Relaxed crystal structures

Ag3O (P-31m), relaxed in optB86b-vdW:
{"group": "P-31m", "cell": {"a": 5.299, "c": 5.007}, "sites": [["Ag", "6k", 0.6879, 0, 0.2806], ["O", "2c", "1/3", "2/3", 0]]}

AgCO3 (C2/m), relaxed in optB86b-vdW:
{"group": "C2/m", "cell": {"a": 9.073, "b": 6.41, "c": 4.413, "beta": 100.31}, "sites": [["Ag", "4g", 0, 0.199, 0], ["C", "4i", 0.2357, 0, 0.7457], ["O", "4i", 0.3765, 0, 0.7514], ["O", "8j", 0.1657, 0.1776, 0.7388]]}

Ag2CO3 (Cmcm), relaxed in optB86b-vdW:
{"group": "Cmcm", "cell": {"a": 5.694, "b": 5.592, "c": 9.83}, "sites": [["Ag", "8f", 0, 0.2114, 0.0701], ["C", "4c", 0, 0.743, 0.25], ["O", "4c", 0, 0.9757, 0.25], ["O", "8f", 0, 0.6261, 0.1363]]}

AgCNO (Cmcm), relaxed in optB86b-vdW:
{"group": "Cmcm", "cell": {"a": 3.688, "b": 11.169, "c": 5.889}, "sites": [["Ag", "4a", 0, 0, 0], ["C", "4c", 0, 0.1381, 0.25], ["N", "4c", 0, 0.2445, 0.25], ["O", "4c", 0, 0.3548, 0.25]]}

Ag2CO3 (C2/c), relaxed in optB86b-vdW:
{"group": "C2/c", "cell": {"a": 8.491, "b": 5.67, "c": 9.632, "beta": 138.31}, "sites": [["Ag", "8f", -0.0286, 0.2116, 0.056], ["C", "4e", 0, 0.7381, 0.25], ["O", "4e", 0, 0.9684, 0.25], ["O", "8f", 0.0287, 0.6242, 0.1539]]}

Ag2CO3 (C2/m), relaxed in optB86b-vdW:
{"group": "C2/m", "cell": {"a": 5.974, "b": 9.644, "c": 5.693, "beta": 111.63}, "sites": [["Ag", "8j", 0.2368, 0.3227, 0.2026], ["C", "4i", 0.2624, 0.5, 0.7331], ["O", "4i", 0.225, 0.5, 0.945], ["O", "8j", 0.281, 0.3841, 0.6277]]}

Ag2NO3 (I-42m), relaxed in optB86b-vdW:
{"group": "I-42m", "cell": {"a": 5.122, "c": 13.895}, "sites": [["Ag", "8i", 0.1902, 0.1902, 0.0686], ["N", "4e", 0, 0, 0.2871], ["O", "4e", 0, 0, 0.3828], ["O", "8i", 0.1511, 0.1511, 0.2458]]}

AgNO2 (Imm2), relaxed in optB86b-vdW:
{"group": "Imm2", "cell": {"a": 3.218, "b": 6.617, "c": 5.06}, "sites": [["Ag", "2a", 0, 0, 0], ["N", "2a", 0, 0, 0.4373], ["O", "4d", 0, 0.1606, 0.5714]]}
